Relaxed crystal structures

Tl2AgTaTe4 (I-42m), relaxed in r2SCAN+rVV10:
{"group": "I-42m", "cell": {"a": 8.658, "c": 6.749}, "sites": [["Ta", "2a", 0, 0, 0], ["Ag", "2b", 0, 0, 0.5], ["Tl", "4c", 0, 0.5, 0], ["Te", "8i", 0.1747, 0.1747, 0.225]]}

Ag3NbTe4 (P-43m), relaxed in r2SCANh:
{"group": "P-43m", "cell": {"a": 6.437}, "sites": [["Nb", "1a", 0, 0, 0], ["Ag", "3d", 0.5, 0, 0], ["Te", "4e", 0.241, 0.241, 0.241]]}

Ag3PaTe4 (P-43m), relaxed in r2SCAN+rVV10:
{"group": "P-43m", "cell": {"a": 6.496}, "sites": [["Pa", "1a", 0, 0, 0], ["Ag", "3d", 0.5, 0, 0], ["Te", "4e", 0.2579, 0.2579, 0.2579]]}
